Relaxed surfaces of ThGeO (Cmcm)

Miller indices refer to the conventional cell with roughly a = 4.1 Å, b = 13.7 Å, c = 4.0 Å. A slab's termination, or an adsorbate's site, needn't be the most stable one. Unless it was free, the lattice is the bulk crystal's, which may come from another functional.

A (021) slab (6 Ge, 6 O and 6 Th atoms), relaxed in RPBE:
18
Lattice="4.0913 0 0 2.0457 7.9952 0 0 0 25.0669" pbc="T T F"
Ge 4.091 5.081 7.782
O 4.091 1.497 8.318
Th 2.046 2.624 8.883
Th 2.046 7.339 9.262
O 2.046 0.364 9.84
Ge 4.091 5.025 10.248
Ge 4.091 2.765 11.298
O 2.046 7.452 11.673
Th 2.046 0.547 12.354
Th 2.046 5.229 12.713
O 4.091 6.319 13.394
Ge 4.091 3.011 13.769
Ge 4.091 0.751 14.819
O 2.046 5.412 15.227
Th 4.091 6.432 15.805
Th 2.046 3.152 16.184
O 4.091 4.279 16.749
Ge 4.091 0.695 17.285

A (021) slab with N added as an adsorbate (12 Ge, 1 N, 12 O and 12 Th atoms), relaxed in RPBE with the first 24 atoms held:
37
Lattice="8.1826 0 0 2.0457 7.9952 0 0 0 25.0669" pbc="T T F"
Ge 4.091 5.081 6.532
Ge 8.183 5.081 6.532
O 4.091 1.497 7.068
O 8.183 1.497 7.068
Th 2.046 2.624 7.633
Th 6.137 2.624 7.633
Th 2.046 7.339 8.012
Th 6.137 7.339 8.012
O 2.046 0.364 8.59
O 6.137 0.364 8.59
Ge 4.091 5.025 8.998
Ge 8.183 5.025 8.998
Ge 4.091 2.765 10.048
Ge 8.183 2.765 10.048
O 2.046 7.452 10.423
O 6.137 7.452 10.423
Th 2.046 0.547 11.104
Th 6.137 0.547 11.104
Th 2.046 5.229 11.463
Th 6.137 5.229 11.463
O 4.091 6.319 12.144
O 8.183 6.319 12.144
Ge 4.091 3.011 12.519
Ge 8.183 3.011 12.519
Ge 4.097 0.726 13.568
Ge 8.167 0.843 13.636
O 2.047 5.241 13.798
O 6.138 5.365 14.006
Th 8.299 6.42 14.658
Th 3.969 6.459 14.654
Th 2.08 3.156 14.93
Th 6.105 3.237 14.904
O 4.065 4.248 15.497
O 8.209 4.169 15.504
N 2.035 6.923 15.882
Ge 4.105 0.721 16.029
Ge 8.161 0.777 16.243
